Relaxed point defects in WOs3B6 (P-6m2)

Each is one defect in a periodic cell, named by the atoms that it adds and removes. Nearby atoms may have rearranged, and its site needn't be the most stable one. Unless it was free, the lattice is the bulk crystal's, which may come from another functional.

Cu in place of one W atom (B54CuOs27W8), relaxed in r2SCAN:
90
Lattice="-8.7201 0 0 4.36 -7.5518 0 0 0 13.2107" pbc="T T T"
W -5.805 -5.024 0
W -2.915 -5.024 0
W 0 -5.035 0
W -7.254 -2.515 0
W -4.36 -2.517 0
W -1.467 -2.515 0
W -5.808 -0.012 0
W -2.912 -0.012 0
Cu 0 0 0
B -1.46 -5.877 1.537
B 1.46 -5.877 1.537
B 0 -3.349 1.537
B -4.36 -5.864 1.566
B -5.81 -3.354 1.554
B -2.91 -3.354 1.554
B -7.258 -0.844 1.566
B -4.36 -0.843 1.554
B -1.462 -0.844 1.566
B -1.449 -7.54 2.241
B 1.449 -7.54 2.241
B -2.894 -5.037 2.241
B 0 -5.035 2.244
B 2.894 -5.037 2.241
B -4.36 -2.517 2.238
B -1.445 -2.527 2.241
B 1.445 -2.527 2.241
B 0 0 2.327
Os -4.36 -5.883 3.745
Os -7.275 -0.834 3.745
Os -1.445 -0.834 3.745
Os -1.45 -5.871 3.752
Os 1.45 -5.871 3.752
Os -5.811 -3.355 3.754
Os -2.909 -3.355 3.754
Os 0 -3.361 3.752
Os -4.36 -0.842 3.754
B -1.448 -7.548 5.182
B 1.448 -7.548 5.182
B -2.901 -5.032 5.182
B 0 -5.035 5.187
B 2.901 -5.032 5.182
B -4.36 -2.517 5.183
B -1.453 -2.524 5.182
B 1.453 -2.524 5.182
B 0 0 5.223
Os -4.36 -5.863 6.605
Os -1.452 -5.873 6.605
Os 1.452 -5.873 6.605
Os -5.812 -3.355 6.605
Os -2.908 -3.355 6.605
Os 0 -3.358 6.605
Os -7.258 -0.844 6.605
Os -4.36 -0.841 6.605
Os -1.462 -0.844 6.605
B -1.448 -7.548 8.028
B 1.448 -7.548 8.028
B -2.901 -5.032 8.028
B 0 -5.035 8.024
B 2.901 -5.032 8.028
B -4.36 -2.517 8.027
B -1.453 -2.524 8.028
B 1.453 -2.524 8.028
B 0 0 7.988
Os -4.36 -5.883 9.465
Os -1.45 -5.871 9.459
Os 1.45 -5.871 9.459
Os -5.811 -3.355 9.456
Os -2.909 -3.355 9.456
Os 0 -3.361 9.459
Os -7.275 -0.834 9.465
Os -4.36 -0.842 9.456
Os -1.445 -0.834 9.465
B 0 0 10.884
B -1.449 -7.54 10.97
B 1.449 -7.54 10.97
B -2.894 -5.037 10.97
B 0 -5.035 10.967
B 2.894 -5.037 10.97
B -4.36 -2.517 10.973
B -1.445 -2.527 10.97
B 1.445 -2.527 10.97
B -4.36 -5.864 11.645
B -7.258 -0.844 11.645
B -1.462 -0.844 11.645
B -1.46 -5.877 11.674
B 1.46 -5.877 11.674
B -5.81 -3.354 11.657
B -2.91 -3.354 11.657
B 0 -3.349 11.674
B -4.36 -0.843 11.657

Cu in place of one Os atom (B54CuOs26W9), relaxed in r2SCAN:
90
Lattice="-8.7201 0 0 4.36 -7.5518 0 0 0 13.2107" pbc="T T T"
W -2.905 -5.033 0
W 0 -5.034 0
W 2.905 -5.033 0
W -4.36 -2.514 0
W -1.453 -2.517 0
W 1.453 -2.517 0
W -5.811 -0.001 0
W -2.909 -0.001 0
W 0 -0.002 0
B -4.36 -5.874 1.56
B -1.455 -5.873 1.556
B 1.455 -5.873 1.556
B -5.813 -3.358 1.556
B -2.907 -3.358 1.556
B 0 -3.356 1.554
B -7.268 -0.838 1.556
B -4.36 -0.839 1.559
B -1.452 -0.838 1.556
B -2.906 -5.034 2.244
B 2.906 -5.034 2.244
B 0 -0.001 2.244
B 0 -5.036 2.252
B -7.265 -2.516 2.252
B -4.36 -2.518 2.256
B -1.455 -2.516 2.252
B -5.814 0 2.256
B -2.906 0 2.256
Os -4.36 -5.874 3.779
Os -1.456 -5.871 3.757
Os 1.456 -5.871 3.757
Os -5.814 -3.36 3.757
Os -2.906 -3.36 3.757
Os 0 -3.356 3.753
Os -7.271 -0.838 3.757
Os -4.36 -0.839 3.757
Os -1.45 -0.838 3.757
B -4.36 -7.534 5.18
B -1.464 -7.545 5.208
B 1.464 -7.545 5.208
B -5.798 -5.043 5.18
B -2.922 -5.043 5.18
B 0 -5.027 5.191
B -4.36 -2.53 5.208
B -1.447 -2.521 5.191
B 1.447 -2.521 5.191
Cu -4.36 -5.874 6.605
Os -1.454 -5.869 6.605
Os 1.454 -5.869 6.605
Os -5.817 -3.359 6.605
Os -2.903 -3.359 6.605
Os 0 -3.356 6.605
Os -7.271 -0.841 6.605
Os -4.36 -0.839 6.605
Os -1.449 -0.841 6.605
B -4.36 -7.534 8.03
B -1.464 -7.545 8.003
B 1.464 -7.545 8.003
B -5.798 -5.043 8.03
B -2.922 -5.043 8.03
B 0 -5.027 8.02
B -4.36 -2.53 8.003
B -1.447 -2.521 8.02
B 1.447 -2.521 8.02
Os -4.36 -5.874 9.432
Os -1.456 -5.871 9.454
Os 1.456 -5.871 9.454
Os -5.814 -3.36 9.454
Os -2.906 -3.36 9.454
Os 0 -3.356 9.458
Os -7.271 -0.838 9.454
Os -4.36 -0.839 9.454
Os -1.45 -0.838 9.454
B -2.906 -5.034 10.966
B 0 -5.036 10.959
B 2.906 -5.034 10.966
B -7.265 -2.516 10.959
B -4.36 -2.518 10.955
B -1.455 -2.516 10.959
B -5.814 0 10.955
B -2.906 0 10.955
B 0 -0.001 10.966
B -4.36 -5.874 11.65
B -1.455 -5.873 11.654
B 1.455 -5.873 11.654
B -5.813 -3.358 11.654
B -2.907 -3.358 11.654
B 0 -3.356 11.656
B -7.268 -0.838 11.654
B -4.36 -0.839 11.652
B -1.452 -0.838 11.654

Cu in place of one B atom (B53CuOs27W9), relaxed in r2SCAN:
90
Lattice="-8.7201 0 0 4.36 -7.5518 0 0 0 13.2107" pbc="T T T"
B -4.36 -5.752 1.544
B -7.161 -0.9 1.544
B -1.559 -0.9 1.544
B -1.453 -5.873 1.553
B 1.453 -5.873 1.553
B -5.813 -3.356 1.563
B -2.907 -3.356 1.563
B 0 -3.357 1.553
B -4.36 -0.839 1.563
B -4.36 -2.517 2.246
B -1.447 -7.548 2.259
B 1.447 -7.548 2.259
B -2.9 -5.03 2.259
B 0 -5.035 2.262
B 2.9 -5.03 2.259
B -1.454 -2.525 2.259
B 1.454 -2.525 2.259
Cu 0 0 2.262
Os -1.459 -5.877 3.758
Os 1.459 -5.877 3.758
Os -4.36 -5.757 3.81
Os -5.815 -3.357 3.758
Os -2.905 -3.357 3.758
Os 0 -3.349 3.758
Os -7.165 -0.898 3.81
Os -1.555 -0.898 3.81
Os -4.36 -0.837 3.758
B 0 0 5.128
B -1.442 -7.55 5.213
B 1.442 -7.55 5.213
B -2.9 -5.025 5.213
B 0 -5.035 5.191
B 2.9 -5.025 5.213
B -4.36 -2.517 5.205
B -1.458 -2.528 5.213
B 1.458 -2.528 5.213
Os -4.36 -5.882 6.614
Os -1.45 -5.872 6.612
Os 1.45 -5.872 6.612
Os -5.813 -3.356 6.616
Os -2.907 -3.356 6.616
Os 0 -3.36 6.612
Os -7.274 -0.835 6.614
Os -4.36 -0.84 6.616
Os -1.446 -0.835 6.614
B -5.808 -5.038 8.02
B -2.912 -5.038 8.02
B 0 -5.035 8.028
B -7.267 -2.511 8.02
B -4.36 -2.517 8.031
B -1.453 -2.511 8.02
B -5.819 -0.003 8.02
B -2.901 -0.003 8.02
B 0 0 8.023
Os -4.36 -5.872 9.446
Os -7.265 -0.84 9.446
Os -1.455 -0.84 9.446
Os -1.455 -5.874 9.456
Os 1.455 -5.874 9.456
Os -5.814 -3.357 9.455
Os -2.906 -3.357 9.455
Os 0 -3.355 9.456
Os -4.36 -0.838 9.455
B -5.812 -5.031 10.947
B -2.908 -5.031 10.947
B -7.263 -2.517 10.947
B -1.457 -2.517 10.947
B -5.811 -0.003 10.947
B -2.909 -0.003 10.947
B 0 0 10.94
B 0 -5.035 10.956
B -4.36 -2.517 10.954
B -4.36 -5.879 11.638
B -7.271 -0.836 11.638
B -1.449 -0.836 11.638
B -1.451 -5.872 11.652
B 1.451 -5.872 11.652
B -5.811 -3.355 11.651
B -2.909 -3.355 11.651
B 0 -3.359 11.652
B -4.36 -0.842 11.651
W 0 0 13.079
W -1.443 -7.548 13.202
W 1.443 -7.548 13.202
W -2.898 -5.028 13.202
W 0 -5.035 13.202
W 2.898 -5.028 13.202
W -4.36 -2.517 13.197
W -1.455 -2.528 13.202
W 1.455 -2.528 13.202
